Relaxed structures from a DFT study of the reaction CH3O3S* + H* → MeSO3H at a full inhibitor layer of methanesulfonic acid (bound by MeSO3H + OH* → CH3SO3* + H2O; 3.4 per nm²) on amorphous SiO2 with 4.1 OH per nm²

They can include metastable forms and reference structures, such as a clean host or a free molecule. Learned potentials proposed many of the starting structures, and made any amorphous part.

A slab (C4H18O67S4Si29), relaxed in r2SCAN+rVV10 with the first 34 atoms held:
122
Lattice="12.0481 0 0 -0.1842 12.0409 0 0 0 30" pbc="T T F"
H 6.495 8.504 6
H 1.397 2.37 6.221
H 5.891 4.253 6.189
H 11.44 11.547 6.235
O 0.269 11.591 6.618
O 0.771 2.226 6.933
O 8.161 3.645 7.092
H 10.633 4.226 7.212
Si 6.606 3.958 7.436
Si 6.571 8.685 7.449
Si 0.771 0.764 7.654
O 7.192 10.182 7.744
H 2.94 4.14 7.884
Si 9.444 3.98 8.027
O 5.941 2.668 8.148
O 7.549 7.546 8.092
O 5.076 8.57 8.086
O 2.237 0.405 8.21
O 6.488 5.182 8.481
O 9.145 0.083 8.704
O 11.695 0.874 8.784
O 9.067 5.368 8.81
O 3.884 10.753 8.875
O 9.703 2.679 8.951
Si 7.654 6.183 8.968
Si 7.948 10.878 9.001
Si 3.326 0.06 9.346
Si 10.2 1.178 9.301
Si 4.285 9.267 9.312
O 8.806 9.659 9.647
O 2.968 8.441 9.835
O 6.863 11.426 10.101
O 5.329 9.28 10.562
O 2.308 11.819 10.685
Si 3.073 4.306 9.338
O 3.107 5.897 9.521
Si 5.373 2.49 9.633
O 4.473 1.155 9.66
O 4.43 3.734 10.013
O 1.865 3.601 10.149
O 7.338 6.395 10.543
O 6.683 2.57 10.567
Si 2.846 7.041 10.601
O 10.434 1.143 10.894
O 1.38 6.778 11.252
Si 9.087 9.456 11.261
O 11.791 3.359 11.501
O 10.539 10.043 11.594
Si 1.354 3.332 11.662
O 4.059 7.13 11.684
Si 7.094 11.565 11.712
Si 7.706 2.421 11.782
O 9.126 3.218 11.756
O 8.971 7.927 11.777
O 8.137 0.87 11.905
Si 10.55 2.416 11.888
Si 7.677 6.975 12.015
Si 5.011 8.436 11.965
Si 1.963 0.287 12.118
O 7.976 10.285 12.108
O 1.961 1.925 12.213
O 0.265 11.832 12.251
O 6.402 7.848 12.538
O 1.759 4.596 12.638
Si 1.14 6.111 12.718
Si 11.363 10.679 12.826
O 5.861 11.766 12.769
O 4.236 9.365 13.035
O 6.919 2.794 13.127
O 7.958 5.79 13.095
O 2.711 11.565 13.184
O 11.662 6.033 13.288
O 10.872 1.933 13.392
O 0.212 9.458 13.392
O 1.855 7.201 13.704
H 5.344 4.683 13.8
O 10.341 11.392 13.888
H 4.669 6.338 13.981
Si 3.397 10.369 14.015
Si 10.285 0.858 14.442
C 4.792 5.365 14.447
Si 1.081 8.498 14.356
Si 5.859 11.845 14.421
Si 7.518 2.346 14.578
O 8.76 1.312 14.67
H 3.818 4.939 14.689
Si 8.247 5.402 14.656
O 7.083 10.82 14.795
Si 11.265 6.324 14.856
O 2.319 9.455 14.862
O 6.309 1.297 15.046
O 8.108 3.815 15.04
O 9.675 6.069 15.044
O 8.579 8.954 15.037
O 4.491 11.151 14.951
O 1.091 0.089 15.166
O -0.087 7.761 15.271
O 7.056 6.139 15.549
O -0.017 5.141 15.728
S 7.959 9.991 15.803
O 11.02 1.036 15.908
S 5.631 5.556 15.986
H 6.058 8.696 16.305
S 0.372 0.457 16.357
O 8.781 10.913 16.529
O 5.801 4.265 16.577
H 11.245 10.375 16.556
O 5.009 6.606 16.73
C 6.752 9.305 16.878
C 11.778 11.043 17.23
O 0.956 1.393 17.259
S 11.685 4.903 17.285
H 1.589 3.612 17.36
O 10.82 3.773 17.369
H 6.244 10.116 17.396
H 7.29 8.675 17.585
H 0.657 10.596 17.584
H 1.895 5.36 17.718
O 11.263 6.169 17.813
C 1.243 4.503 17.876
H 11.136 11.326 18.06
H 1.13 4.294 18.939
